Relaxed point defects in BiCuOS (P4/nmm)

Each is one defect in a periodic cell, named by the atoms that it adds and removes. Nearby atoms may have rearranged, and its site needn't be the most stable one. Unless it was free, the lattice is the bulk crystal's, which may come from another functional.

One O vacancy (Bi16Cu16O15S16, charge +2), loosely relaxed in r2SCAN:
63
Lattice="-7.7169 -7.7169 0 7.7169 -7.7169 0 0 -7.7169 8.6238" pbc="T T T"
O -0.969 -10.61 0.009
O 2.894 -6.752 0.002
O -0.967 -2.895 0.01
O -0.983 -14.469 0.057
O -0.939 -6.752 0.06
Bi -2.919 -10.597 1.247
Bi 0.991 -10.625 1.245
Bi 4.799 -10.624 1.246
Bi 0.995 -2.882 1.242
Bi 1.013 -6.754 1.288
Bi 4.779 -6.753 1.28
Bi 0.791 -14.472 1.428
Bi -2.702 -6.754 1.439
S -0.917 -16.401 2.882
S 2.902 -12.552 2.884
S -4.796 -12.529 2.872
S -0.918 -12.538 2.882
S -4.815 -8.669 2.883
S 2.922 -8.693 2.873
S -0.967 -8.644 2.911
S -0.968 -4.86 2.911
Cu -2.858 -16.379 4.279
Cu 1.003 -16.383 4.309
Cu -4.809 -14.469 4.298
Cu -1.009 -14.47 4.326
Cu 2.858 -14.47 4.33
Cu -6.682 -12.558 4.318
Cu -2.857 -12.562 4.28
Cu 1.002 -12.559 4.309
Cu 4.83 -12.564 4.286
Cu -4.848 -10.576 4.286
Cu -1.007 -10.598 4.317
Cu 2.868 -10.645 4.288
Cu 6.71 -10.622 4.318
Cu -2.886 -8.658 4.285
Cu 1.034 -8.666 4.316
Cu -0.93 -6.752 4.446
S 0.945 -18.35 5.719
S -2.903 -14.471 5.741
S 0.936 -14.47 5.748
S 4.808 -14.469 5.748
S -2.924 -10.647 5.72
S 0.944 -10.59 5.719
S 4.794 -10.575 5.721
S 1.015 -6.754 5.742
Bi -4.824 -16.581 7.186
Bi -4.824 -12.361 7.187
Bi 2.884 -16.349 7.33
Bi 2.882 -12.589 7.33
Bi -0.956 -20.271 7.384
Bi -0.983 -16.37 7.377
Bi -0.984 -12.567 7.374
Bi -0.955 -8.667 7.385
O 1.031 -20.312 8.612
O 2.895 -18.305 8.575
O 0.972 -16.39 8.613
O 4.814 -16.394 8.612
O -6.684 -16.343 8.612
O -2.963 -16.326 8.614
O -2.961 -12.613 8.616
O 0.97 -12.55 8.613
O 4.814 -12.544 8.613
O 2.897 -10.636 8.574

One O vacancy (Bi16Cu16O15S16, charge +1, atomic moments summing to 0.7 μB), relaxed in r2SCAN:
63
Lattice="-7.7169 -7.7169 0 7.7169 -7.7169 0 0 -7.7169 8.6238" pbc="T T T"
O -0.947 -14.469 0.047
O -0.97 -10.603 0.01
O -0.951 -6.752 0.033
O 2.899 -6.753 0.006
O -0.969 -2.902 0.011
Bi 0.976 -14.47 1.305
Bi -2.903 -10.605 1.262
Bi 0.987 -10.608 1.256
Bi 4.815 -10.619 1.261
Bi -2.807 -6.753 1.34
Bi 0.999 -6.753 1.281
Bi 4.818 -6.752 1.278
Bi 0.987 -2.899 1.256
S -0.925 -16.416 2.874
S -4.814 -12.542 2.883
S -0.925 -12.522 2.874
S 2.908 -12.534 2.898
S -4.809 -8.687 2.898
S 2.903 -8.679 2.883
S -0.979 -8.643 2.898
S -0.98 -4.86 2.898
Cu -2.861 -16.378 4.257
Cu 0.998 -16.388 4.304
Cu -4.825 -14.469 4.331
Cu -0.988 -14.468 4.279
Cu 2.858 -14.47 4.318
Cu -2.861 -12.562 4.258
Cu 0.998 -12.554 4.305
Cu 4.845 -12.558 4.306
Cu -6.703 -12.544 4.322
Cu -4.861 -10.594 4.31
Cu -1.01 -10.608 4.317
Cu 2.856 -10.627 4.311
Cu 6.707 -10.612 4.317
Cu -2.872 -8.666 4.305
Cu 1.014 -8.681 4.322
Cu -0.961 -6.753 4.404
S 0.931 -18.344 5.728
S -2.885 -14.47 5.722
S 0.941 -14.47 5.735
S 4.8 -14.47 5.75
S -2.935 -10.652 5.727
S 0.931 -10.596 5.729
S 4.782 -10.57 5.726
S 0.966 -6.753 5.733
Bi -4.819 -16.453 7.29
Bi 2.897 -16.375 7.345
Bi 2.896 -12.565 7.345
Bi -4.819 -12.485 7.289
Bi -0.96 -20.263 7.377
Bi -0.968 -16.384 7.354
Bi -0.969 -12.554 7.354
Bi -0.961 -8.675 7.378
O 0.984 -20.255 8.615
O 2.901 -18.322 8.598
O -6.733 -16.401 8.616
O -2.912 -16.369 8.615
O 0.971 -16.39 8.608
O 4.822 -16.393 8.621
O -2.913 -12.571 8.616
O 0.97 -12.55 8.608
O 4.822 -12.546 8.62
O 2.901 -10.618 8.597

One S vacancy (Bi16Cu16O16S15, charge +2), loosely relaxed in r2SCAN:
63
Lattice="-7.7169 -7.7169 0 7.7169 -7.7169 0 0 -7.7169 8.6238" pbc="T T T"
O -0.968 -14.469 0.046
O 0.96 -12.541 0.038
O -4.812 -10.618 0.012
O -0.976 -10.602 0.007
O 2.901 -10.603 0.013
O -6.76 -8.681 0.039
O -0.974 -2.902 0.008
O -4.831 -6.754 0.053
Bi 0.966 -10.543 1.248
Bi 0.965 -6.752 1.214
Bi 4.763 -6.753 1.246
Bi -2.83 -6.749 1.247
Bi 0.973 -2.962 1.245
Bi 0.955 -14.47 1.314
Bi -2.893 -10.606 1.3
Bi 4.825 -10.617 1.3
S -4.826 -12.556 2.87
S -0.932 -8.66 2.877
S 2.891 -8.666 2.87
S -0.931 -4.844 2.877
S -0.95 -16.379 2.985
S -0.948 -12.56 2.984
S 2.912 -12.506 2.98
S -4.803 -8.714 2.98
Cu 3.308 -14.468 4.032
Cu 0.972 -16.849 4.06
Cu -1.43 -14.469 4.098
Cu 0.971 -12.09 4.059
Cu -4.84 -14.468 4.339
Cu -6.718 -12.547 4.324
Cu -2.951 -12.47 4.288
Cu 4.923 -12.501 4.32
Cu 6.682 -10.694 4.322
Cu -1.034 -10.526 4.321
Cu 4.767 -8.752 4.289
Cu -2.794 -8.721 4.322
Cu 0.999 -8.675 4.324
Cu -4.795 -10.712 4.368
Cu 2.92 -10.507 4.37
Cu -0.989 -6.752 4.37
S 0.954 -18.342 5.784
S -2.934 -14.471 5.792
S 4.801 -14.468 5.776
S -2.891 -10.611 5.788
S 0.953 -10.597 5.783
S 4.825 -10.61 5.788
S 0.956 -6.752 5.757
Bi -1.03 -16.463 7.338
Bi 2.949 -16.453 7.337
Bi -1.03 -12.479 7.338
Bi 2.943 -12.483 7.339
Bi -0.942 -20.283 7.378
Bi -4.854 -16.367 7.376
Bi -4.848 -12.573 7.377
Bi -0.942 -8.653 7.378
O -2.885 -16.404 8.62
O 0.965 -16.389 8.561
O 4.811 -16.413 8.62
O -0.951 -14.472 8.581
O 2.888 -14.469 8.575
O 0.962 -12.552 8.562
O -2.884 -12.532 8.621
O 4.81 -12.527 8.619

One S vacancy (Bi16Cu16O16S15, charge -2), loosely relaxed in r2SCAN:
63
Lattice="-7.7169 -7.7169 0 7.7169 -7.7169 0 0 -7.7169 8.6238" pbc="T T T"
O -3.005 -8.683 0.025
O -4.882 -6.752 0.032
O 4.816 -4.852 0.003
O -3.008 -4.818 0.026
O -0.957 -14.469 0.092
O 0.951 -12.539 0.067
O -0.991 -10.718 0.107
O -6.765 -8.681 0.063
O -0.992 -2.783 0.105
Bi 0.922 -6.753 1.124
Bi 4.777 -10.671 1.203
Bi -2.941 -10.551 1.199
Bi 0.918 -10.514 1.179
Bi -2.925 -6.752 1.232
Bi 4.761 -6.751 1.249
Bi 0.919 -2.993 1.171
Bi 0.985 -14.471 1.37
S -4.825 -12.572 2.87
S 2.913 -12.542 2.912
S -4.8 -8.674 2.912
S -0.941 -8.67 2.856
S 2.893 -8.647 2.871
S -0.94 -4.831 2.854
S -0.854 -16.208 3.267
S -0.849 -12.725 3.271
Cu -1.032 -10.594 4.194
Cu 6.683 -10.622 4.188
Cu -2.922 -16.322 4.29
Cu -2.92 -12.615 4.288
Cu 4.839 -12.571 4.258
Cu -4.791 -10.711 4.301
Cu 2.922 -10.513 4.301
Cu -2.876 -8.65 4.263
Cu 0.961 -8.656 4.284
Cu 2.753 -6.75 4.264
Cu -0.986 -6.748 4.289
Cu 0.961 -4.845 4.285
Cu 1.192 -16.555 4.461
Cu 1.201 -12.402 4.492
Cu 2.639 -14.478 4.639
Cu 0.058 -14.478 4.825
S 0.936 -18.419 5.74
S 4.837 -14.466 5.697
S 4.78 -10.669 5.699
S -2.94 -10.549 5.703
S 0.939 -10.512 5.738
S 0.907 -6.75 5.738
S -3.141 -14.467 5.818
Bi -0.892 -16.081 6.907
Bi -0.884 -12.867 6.894
Bi 2.902 -16.37 7.189
Bi 2.901 -12.575 7.179
Bi -0.978 -20.242 7.435
Bi -4.849 -16.394 7.39
Bi -4.849 -12.547 7.388
Bi -0.976 -8.695 7.433
O 0.918 -16.336 8.44
O 0.92 -12.605 8.437
O 2.878 -14.47 8.535
O 2.848 -18.289 8.591
O 4.812 -16.368 8.622
O -1.059 -14.469 8.583
O 2.849 -10.648 8.589

One S vacancy (Bi16Cu16O16S15, charge -1, atomic moments summing to 0.7 μB), loosely relaxed in r2SCAN:
63
Lattice="-7.7169 -7.7169 0 7.7169 -7.7169 0 0 -7.7169 8.6238" pbc="T T T"
O 0.95 -12.55 0.04
O -0.978 -10.654 0.032
O -6.764 -8.671 0.039
O 4.812 -8.668 0.006
O -4.858 -6.754 0.032
O 4.818 -4.835 0.007
O -0.98 -2.838 0.047
O -0.971 -14.471 0.067
Bi 4.816 -10.665 1.196
Bi -2.904 -10.558 1.197
Bi 0.932 -10.561 1.196
Bi 0.95 -6.752 1.162
Bi -2.884 -6.748 1.223
Bi 0.929 -2.947 1.19
Bi 0.971 -14.47 1.347
Bi 4.787 -6.753 1.272
S -4.83 -12.558 2.867
S -0.948 -8.668 2.856
S 2.885 -8.659 2.87
S -0.945 -4.833 2.856
S 2.89 -12.562 2.964
S -4.824 -8.658 2.957
S -0.882 -16.242 3.172
S -0.882 -12.687 3.164
Cu -1.043 -10.595 4.226
Cu 6.676 -10.62 4.222
Cu -2.913 -16.337 4.284
Cu -2.909 -12.598 4.286
Cu 4.863 -12.556 4.269
Cu -4.822 -10.683 4.301
Cu 2.891 -10.538 4.302
Cu -2.857 -8.665 4.27
Cu 0.967 -8.655 4.28
Cu -1.012 -6.751 4.307
Cu 2.805 -6.748 4.288
Cu 0.971 -4.846 4.282
Cu 1.124 -16.508 4.472
Cu 2.607 -14.473 4.541
Cu 1.121 -12.441 4.485
Cu -0.19 -14.475 4.736
S 0.911 -18.395 5.747
S 4.794 -14.467 5.713
S -2.936 -10.582 5.714
S 4.785 -10.633 5.713
S 0.913 -10.539 5.745
S 0.908 -6.751 5.736
S -3.06 -14.468 5.798
Bi -0.876 -12.757 7.025
Bi -0.9 -16.216 7.063
Bi 2.911 -16.381 7.233
Bi 2.914 -12.559 7.232
Bi -0.966 -20.251 7.405
Bi -4.843 -16.372 7.355
Bi -4.836 -12.565 7.359
Bi -0.969 -8.695 7.41
O 0.944 -16.368 8.489
O 2.882 -14.468 8.549
O 0.946 -12.572 8.482
O 2.868 -18.313 8.595
O -2.948 -16.39 8.6
O -1 -14.472 8.569
O -2.956 -12.547 8.61
O 2.872 -10.622 8.593

One Bi vacancy (Bi15Cu16O16S16, charge -3), loosely relaxed in r2SCAN:
63
Lattice="-7.7169 -7.7169 0 7.7169 -7.7169 0 0 -7.7169 8.6238" pbc="T T T"
O -2.893 -12.519 0.021
O -4.799 -10.616 0.033
O -0.983 -10.602 0.034
O 2.919 -10.605 0.032
O -2.889 -8.703 0.017
O 0.965 -8.692 0.004
O 4.821 -8.702 0.019
O -0.976 -6.752 0.02
O 2.914 -6.752 0.025
O -2.891 -4.802 0.018
O 0.965 -4.813 0.004
O -0.984 -2.903 0.033
Bi 0.97 -10.733 1.267
Bi -2.89 -10.608 1.3
Bi 4.83 -10.613 1.299
Bi -3.012 -6.754 1.268
Bi 0.969 -6.754 1.267
Bi 4.946 -6.754 1.273
Bi 0.968 -2.77 1.264
S -0.963 -16.42 2.866
S -4.814 -12.55 2.921
S -0.963 -12.515 2.865
S 2.931 -12.54 2.865
S -4.785 -8.681 2.866
S -0.931 -8.672 2.911
S 2.903 -8.67 2.921
S -0.93 -4.832 2.911
Cu 0.998 -16.35 4.229
Cu -0.936 -14.465 4.242
Cu 0.999 -12.587 4.228
Cu 2.839 -14.469 4.285
Cu -6.72 -12.506 4.313
Cu -2.855 -12.512 4.287
Cu 4.843 -12.522 4.287
Cu -4.836 -10.578 4.309
Cu -1.015 -10.616 4.306
Cu 2.883 -10.643 4.308
Cu 6.702 -10.604 4.306
Cu -2.875 -8.701 4.287
Cu 0.997 -8.717 4.312
Cu 4.862 -8.71 4.287
Cu -1.035 -6.751 4.312
Cu -4.827 -14.468 4.356
S 0.946 -18.262 5.687
S -2.837 -14.468 5.68
S 0.951 -14.468 5.73
S 4.757 -14.469 5.701
S 0.946 -10.678 5.686
S 0.935 -6.753 5.727
S -2.914 -10.607 5.751
S 4.803 -10.615 5.751
Bi -0.913 -20.313 7.399
Bi -0.975 -16.406 7.383
Bi 2.902 -16.407 7.382
Bi -4.877 -16.349 7.398
Bi -4.878 -12.591 7.396
Bi -0.976 -12.531 7.385
Bi 2.905 -12.531 7.384
Bi -0.913 -8.627 7.401
O 0.967 -20.14 8.521
O -4.706 -14.469 8.528
O 6.641 -14.47 8.535
O 0.967 -8.797 8.519

One interstitial O atom (Bi16Cu16O17S16, charge -2), loosely relaxed in r2SCAN:
65
Lattice="-7.7169 -7.7169 0 7.7169 -7.7169 0 0 -7.7169 8.6238" pbc="T T T"
O -0.954 -14.443 0.016
O -0.958 -10.625 0.023
O -2.91 -8.683 -0.001
O 4.818 -8.693 0.011
O -0.967 -6.74 0.007
O -0.965 -2.895 0.014
Bi 1.122 -14.319 1.238
O 2.895 -12.621 1.173
Bi 1.042 -10.682 1.235
Bi 4.763 -10.673 1.24
Bi -2.882 -10.58 1.225
Bi 0.936 -6.764 1.216
Bi 4.851 -6.762 1.223
Bi -3.025 -6.622 1.235
Bi 0.951 -2.861 1.221
S -0.952 -16.413 2.824
S -0.949 -12.546 2.849
S -4.807 -8.671 2.845
S -0.946 -8.683 2.823
S -0.924 -4.831 2.843
S -4.801 -12.541 2.877
S 2.909 -8.675 2.856
S 2.891 -12.542 3.913
Cu 0.953 -16.469 4.245
Cu -2.86 -8.707 4.244
Cu 4.859 -8.666 4.247
Cu -1.022 -14.51 4.253
Cu -4.845 -14.437 4.321
Cu 5.102 -12.555 4.335
Cu -6.707 -12.542 4.313
Cu -2.878 -12.543 4.304
Cu -4.839 -10.649 4.326
Cu -1.017 -10.582 4.257
Cu 6.758 -10.584 4.264
Cu 0.94 -8.636 4.251
Cu -0.957 -6.79 4.269
Cu 2.862 -14.756 4.428
Cu 0.674 -12.569 4.426
Cu 2.859 -10.331 4.404
S 0.952 -18.323 5.702
S -2.891 -14.481 5.692
S -2.896 -10.601 5.692
S 0.945 -6.763 5.703
S 0.856 -14.595 5.781
S 4.924 -14.573 5.788
S 0.852 -10.512 5.777
S 4.928 -10.522 5.783
Bi 2.89 -12.547 7.239
Bi -1.028 -20.263 7.296
Bi -4.831 -16.468 7.286
Bi 2.888 -16.348 7.306
Bi -0.903 -12.545 7.301
Bi -0.988 -16.39 7.357
Bi -0.952 -8.664 7.359
Bi -4.807 -12.538 7.526
O 0.824 -20.238 8.48
O 2.903 -18.193 8.527
O -4.814 -14.633 8.46
O -2.739 -12.522 8.489
O -6.731 -16.402 8.61
O 0.977 -16.413 8.621
O 2.898 -14.458 8.587
O 0.981 -12.537 8.573
O 4.803 -12.536 8.572
O 2.897 -10.634 8.585

One interstitial O atom (Bi16Cu16O17S16, charge -1, atomic moments summing to 0.8 μB), loosely relaxed in r2SCAN:
65
Lattice="-7.7169 -7.7169 0 7.7169 -7.7169 0 0 -7.7169 8.6238" pbc="T T T"
O -0.965 -10.619 0.012
O 4.821 -8.688 0.001
O -0.964 -2.897 0.003
Bi 1.102 -14.339 1.209
Bi 1.023 -10.679 1.209
Bi 4.781 -10.655 1.209
Bi -3.019 -6.643 1.206
O 2.872 -12.66 1.277
Bi -2.871 -10.574 1.261
Bi 0.927 -6.771 1.258
Bi 4.862 -6.772 1.264
Bi 0.947 -2.853 1.253
S -0.952 -16.412 2.829
S -0.946 -8.69 2.828
S -0.941 -4.83 2.845
S -4.804 -12.538 2.885
S -0.92 -12.548 2.875
S 2.908 -8.689 2.867
S -4.809 -8.642 2.855
S 2.918 -12.522 3.66
Cu -2.859 -8.708 4.247
Cu -2.851 -16.382 4.251
Cu 0.975 -16.436 4.253
Cu -1.012 -14.501 4.274
Cu -6.715 -12.54 4.303
Cu -2.871 -12.541 4.293
Cu -4.854 -10.637 4.32
Cu -1.014 -10.59 4.277
Cu 6.758 -10.583 4.276
Cu 0.96 -8.652 4.258
Cu -0.966 -6.793 4.276
Cu 2.858 -6.729 4.318
Cu 2.874 -14.658 4.447
Cu 0.795 -12.561 4.437
Cu 5.069 -12.553 4.379
Cu 2.874 -10.398 4.437
S 0.942 -18.314 5.699
S -2.895 -14.483 5.69
S 4.877 -14.528 5.75
S -2.905 -10.596 5.692
S 4.882 -10.57 5.741
S 0.93 -6.766 5.699
S 0.886 -14.558 5.763
S 0.88 -10.547 5.752
Bi -1.023 -20.263 7.301
Bi -4.83 -16.464 7.284
Bi 2.888 -16.363 7.313
Bi -0.921 -12.548 7.295
Bi -0.985 -16.388 7.353
Bi -4.812 -12.532 7.446
Bi 2.894 -12.549 7.378
Bi -0.952 -8.671 7.35
O -4.82 -14.604 8.435
O 0.847 -20.242 8.46
O 2.898 -18.225 8.521
O -2.775 -12.524 8.479
O -0.966 -22.169 8.621
O -2.911 -16.407 8.61
O 0.968 -16.409 8.612
O -0.967 -14.461 8.617
O 2.897 -14.467 8.62
O 0.969 -12.538 8.601
O 4.811 -12.538 8.611
O 2.898 -10.627 8.617
O 0.98 -8.692 8.591

One interstitial S atom (Bi16Cu16O16S17, charge -2), loosely relaxed in r2SCAN:
65
Lattice="-7.7169 -7.7169 0 7.7169 -7.7169 0 0 -7.7169 8.6238" pbc="T T T"
Bi 0.96 -14.484 1.231
Bi -2.89 -10.611 1.191
Bi 0.962 -10.616 1.233
Bi 4.84 -10.604 1.236
Bi -2.876 -6.776 1.235
Bi 0.951 -6.773 1.183
Bi 4.824 -6.773 1.188
Bi 0.947 -2.896 1.183
S 2.922 -12.55 1.73
S -0.962 -16.414 2.82
S -4.824 -12.558 2.848
S -0.957 -12.552 2.839
S -4.818 -8.686 2.838
S -0.959 -8.688 2.82
S 2.897 -8.708 2.846
S -0.982 -4.837 2.83
Cu 0.933 -16.496 4.244
Cu -2.863 -8.717 4.247
Cu 4.85 -8.653 4.249
Cu 0.93 -8.618 4.248
Cu -1.047 -14.503 4.257
Cu -2.901 -12.548 4.251
Cu -4.864 -10.648 4.268
Cu -1.047 -10.589 4.261
Cu 6.762 -10.586 4.26
Cu -0.946 -6.79 4.267
Cu 2.855 -6.739 4.285
Cu 0.973 -4.836 4.253
Cu 2.86 -14.83 4.446
S 2.859 -12.557 4.429
Cu 5.142 -12.55 4.435
Cu 0.594 -12.555 4.463
Cu 2.864 -10.276 4.473
S 0.95 -18.364 5.692
S -2.926 -14.474 5.683
S -2.93 -10.626 5.678
S 0.951 -6.747 5.698
S 0.803 -14.653 5.767
S 4.951 -14.608 5.784
S 0.805 -10.462 5.772
S 4.948 -10.495 5.782
Bi -0.987 -20.268 7.304
Bi -4.833 -16.426 7.29
Bi -0.971 -16.414 7.266
Bi 2.885 -16.385 7.286
Bi -0.939 -12.551 7.273
Bi 2.886 -12.551 7.251
Bi -0.974 -8.687 7.27
Bi -4.816 -12.553 7.541
O 0.825 -20.269 8.525
O 2.891 -18.191 8.526
O -4.827 -14.626 8.532
O -2.738 -12.552 8.505
O -0.981 -18.346 8.603
O -2.9 -16.428 8.575
O 0.965 -16.396 8.575
O 4.815 -16.393 8.576
O -0.946 -14.487 8.576
O 2.888 -14.505 8.589
O 6.735 -14.475 8.604
O 0.936 -12.553 8.564
O 4.844 -12.551 8.587
O -0.948 -10.621 8.576
O 2.889 -10.598 8.591
O 0.965 -8.71 8.577

One interstitial Cu atom (Bi16Cu17O16S16, charge +1), loosely relaxed in r2SCAN:
65
Lattice="-7.7169 -7.7169 0 7.7169 -7.7169 0 0 -7.7169 8.6238" pbc="T T T"
O -0.95 -14.458 0.005
O -2.867 -12.51 0.019
O -4.804 -10.572 0.019
O -0.952 -10.579 0.001
O 2.911 -10.586 0.004
Bi 0.998 -14.419 1.176
Bi -2.865 -10.579 1.249
Bi 0.993 -10.561 1.247
Bi 4.812 -10.609 1.223
Bi -2.855 -6.721 1.24
Bi 0.976 -6.747 1.249
Bi 4.799 -6.726 1.209
Bi 0.983 -2.909 1.186
S -4.799 -12.537 2.885
S -0.911 -12.514 2.945
S 2.947 -12.502 2.882
S -0.928 -8.657 2.889
S 2.893 -8.661 2.875
S -0.918 -4.837 2.887
S -0.934 -16.377 3.017
S -4.836 -8.653 3.017
Cu 0.958 -17.352 3.999
Cu 0.622 -15.021 3.995
Cu -1.683 -14.402 4.023
Cu -2.871 -12.309 4.218
Cu 6.468 -10.71 4.209
Cu -4.81 -14.418 4.313
Cu 2.99 -14.427 4.324
Cu 4.83 -12.618 4.273
Cu 1.019 -12.527 4.29
Cu -6.706 -12.379 4.279
Cu -4.605 -10.621 4.304
Cu 2.823 -10.625 4.301
Cu -0.93 -10.541 4.325
Cu 4.695 -8.786 4.3
Cu -2.802 -8.637 4.294
Cu 1.01 -8.639 4.308
Cu -0.933 -6.728 4.338
S 0.986 -6.716 5.733
S -2.951 -14.465 5.835
S 4.86 -14.45 5.769
S -2.845 -10.578 5.79
S 0.983 -10.587 5.751
S 4.819 -10.6 5.772
S 0.992 -18.402 5.925
S 1.084 -14.325 5.98
Bi -0.956 -20.229 7.33
Bi -4.815 -16.373 7.326
Bi -0.973 -16.382 7.333
Bi 2.892 -16.371 7.314
Bi -4.807 -12.511 7.303
Bi -0.954 -12.532 7.313
Bi 2.913 -12.514 7.319
Bi -0.943 -8.653 7.342
O 0.978 -20.223 8.6
O -6.742 -16.375 8.61
O -2.869 -16.378 8.601
O 0.978 -16.381 8.604
O 4.838 -16.379 8.597
O -4.797 -14.458 8.616
O 2.909 -14.451 8.617
O -0.95 -14.45 8.622
O -2.872 -12.522 8.622
O 0.98 -12.524 8.599
O -0.951 -10.584 8.614

One interstitial Bi atom (Bi17Cu16O16S16, charge +3), loosely relaxed in r2SCAN:
65
Lattice="-7.7169 -7.7169 0 7.7169 -7.7169 0 0 -7.7169 8.6238" pbc="T T T"
O -2.887 -12.538 0.001
O -4.818 -10.601 0.003
O -0.971 -10.628 0.005
O 2.898 -10.618 0.002
O 0.958 -8.692 0.03
O 4.828 -8.681 0.002
O -0.969 -6.75 0.034
O 2.896 -6.752 0.046
O 0.959 -4.812 0.032
O -0.97 -2.874 0.007
Bi 0.967 -14.467 0.91
Bi -2.896 -10.608 1.242
Bi 0.968 -10.573 1.185
Bi 4.823 -10.612 1.242
Bi -2.861 -6.75 1.171
Bi 4.777 -6.751 1.213
Bi 0.969 -2.931 1.186
Bi 0.952 -6.753 1.317
S -4.814 -12.546 2.887
S -0.947 -8.677 2.88
S 2.904 -8.676 2.885
S -0.945 -4.824 2.881
S -0.998 -16.421 3.005
S -0.998 -12.513 3.007
S 2.998 -12.452 2.986
S -4.719 -8.764 2.985
Cu 0.981 -17.149 3.918
Cu 3.713 -14.468 3.891
Cu 0.981 -11.782 3.921
Cu -1.699 -14.469 4.019
Bi 1.025 -14.465 3.964
Cu -6.724 -12.548 4.293
Cu -2.971 -12.417 4.305
Cu 4.75 -8.808 4.301
Cu 0.988 -8.707 4.287
Cu -1.042 -6.753 4.299
Cu 2.871 -6.764 4.327
Cu 4.944 -12.428 4.363
Cu -4.751 -10.712 4.403
Cu 6.666 -10.704 4.365
Cu -1.058 -10.519 4.361
Cu 2.972 -10.511 4.404
Cu -2.775 -8.793 4.364
S 0.925 -6.759 5.705
S 0.953 -18.366 5.806
S -2.97 -14.466 5.844
S 4.826 -14.466 5.84
S -2.889 -10.617 5.826
S 0.954 -10.574 5.814
S 4.83 -10.602 5.826
S 0.934 -14.467 6.421
Bi -0.991 -20.249 7.288
Bi -4.808 -16.414 7.268
Bi -4.809 -12.523 7.266
Bi -0.991 -8.689 7.289
Bi -0.99 -16.419 7.36
Bi 2.899 -16.403 7.373
Bi -0.99 -12.515 7.362
Bi 2.9 -12.534 7.376
O 0.961 -20.232 8.525
O -4.802 -14.467 8.517
O 0.962 -8.703 8.527
O -2.906 -16.407 8.614
O 6.722 -14.468 8.554
O -2.907 -12.528 8.612

One interstitial Bi atom (Bi17Cu16O16S16, charge +2, atomic moments summing to 0.8 μB), loosely relaxed in r2SCAN:
65
Lattice="-7.7169 -7.7169 0 7.7169 -7.7169 0 0 -7.7169 8.6238" pbc="T T T"
O 2.895 -10.62 0.009
O 4.834 -8.678 0.004
O 0.959 -4.81 0.05
O -0.968 -2.877 0.011
O 0.957 -8.691 0.052
O 2.902 -6.751 0.07
O -0.98 -6.747 0.07
Bi 0.966 -14.465 0.969
Bi 0.955 -10.572 1.199
Bi -2.868 -6.758 1.197
Bi 4.779 -6.732 1.22
Bi 0.982 -2.933 1.199
Bi -2.891 -10.61 1.279
Bi 4.82 -10.608 1.251
Bi 0.95 -6.749 1.33
S -4.651 -8.852 2.848
S -4.817 -12.55 2.871
S -1.103 -12.398 2.862
S -0.938 -8.679 2.879
S 2.909 -8.683 2.895
S -0.946 -4.819 2.897
S -0.988 -16.435 2.987
S 2.976 -12.472 2.977
Cu 1.014 -17.119 3.891
Cu 3.661 -14.51 3.894
Cu 0.935 -11.835 3.89
Cu -1.633 -14.436 3.959
Bi 1.029 -14.479 4.163
Cu -6.718 -12.52 4.306
Cu -2.96 -12.424 4.319
Cu 4.92 -12.444 4.34
Cu -2.799 -8.804 4.326
Cu 4.764 -8.789 4.313
Cu 0.988 -8.704 4.302
Cu -1.06 -6.763 4.286
Cu 2.856 -6.749 4.311
Cu -4.722 -10.717 4.379
Cu 6.689 -10.691 4.373
Cu -1.041 -10.536 4.38
Cu 2.957 -10.51 4.397
S 0.925 -6.752 5.696
S 0.98 -18.34 5.788
S -2.944 -14.452 5.788
S 4.823 -14.486 5.818
S -2.891 -10.608 5.83
S 0.946 -10.6 5.789
S 4.829 -10.61 5.812
S 0.933 -14.465 6.574
Bi -0.997 -20.24 7.293
Bi -4.804 -16.416 7.288
Bi -4.802 -12.517 7.287
Bi -1 -8.698 7.296
Bi -0.988 -16.414 7.357
Bi 2.892 -16.388 7.376
Bi -0.977 -12.537 7.367
Bi 2.903 -12.531 7.371
O 0.963 -20.243 8.528
O -4.816 -14.466 8.531
O 0.961 -8.688 8.529
O -0.952 -18.332 8.596
O -2.903 -16.386 8.588
O 6.738 -14.467 8.551
O 4.827 -12.556 8.59
O -2.913 -12.533 8.618
O 2.879 -10.601 8.597

O in place of one Cu atom (Bi16Cu15O17S16, charge -1), loosely relaxed in r2SCAN:
64
Lattice="-7.7169 -7.7169 0 7.7169 -7.7169 0 0 -7.7169 8.6238" pbc="T T T"
O -0.914 -14.471 0.033
O 1 -12.551 0.023
O -0.93 -10.608 0.005
O -6.717 -8.676 0.021
O -2.887 -8.673 0.013
O 0.992 -8.666 0.002
O -4.807 -6.755 0.023
O -2.895 -4.837 0.012
O -0.938 -2.898 0.005
O -0.957 -6.751 0.062
Bi 1.001 -10.587 1.248
Bi 4.823 -6.757 1.237
Bi 0.996 -2.916 1.247
Bi 1.014 -14.471 1.329
Bi -2.89 -10.594 1.285
Bi 4.83 -10.623 1.282
Bi -2.895 -6.754 1.321
Bi 0.983 -6.749 1.291
S -1.007 -16.442 2.826
S -4.684 -8.761 2.826
S -4.789 -12.563 2.889
S -0.98 -12.522 2.864
S 3.011 -12.492 2.857
S -0.915 -8.683 2.909
S 2.929 -8.666 2.889
S -0.918 -4.824 2.907
Cu 1.031 -16.665 3.909
Cu 1.022 -12.218 3.935
Cu -1.311 -14.473 4.075
Cu 4.83 -12.619 4.325
Cu -6.693 -12.536 4.323
Cu -2.891 -12.49 4.305
Cu -4.794 -10.635 4.33
Cu -1.03 -10.558 4.315
Cu 2.941 -10.584 4.336
Cu 6.722 -10.648 4.317
Cu 1.028 -8.699 4.327
Cu 4.835 -8.735 4.307
Cu -2.893 -8.599 4.319
Cu -0.988 -6.75 4.315
Cu -4.802 -14.472 4.352
O 0.786 -14.602 4.574
S 0.981 -18.248 5.699
S 0.978 -10.679 5.714
S -2.878 -10.615 5.747
S 4.849 -10.618 5.743
S 0.987 -6.755 5.726
S -2.857 -14.478 5.767
S 4.874 -14.475 5.787
S 0.996 -14.469 6.18
Bi -0.934 -16.377 7.344
Bi 2.9 -16.365 7.282
Bi -0.946 -12.554 7.34
Bi 2.911 -12.565 7.28
Bi -0.953 -20.271 7.377
Bi -4.797 -16.4 7.382
Bi -4.802 -12.54 7.382
Bi -0.956 -8.667 7.376
O 2.905 -18.319 8.609
O 4.847 -16.384 8.59
O 2.904 -14.468 8.62
O 0.99 -12.564 8.607
O 4.854 -12.557 8.591
O 2.912 -10.625 8.611
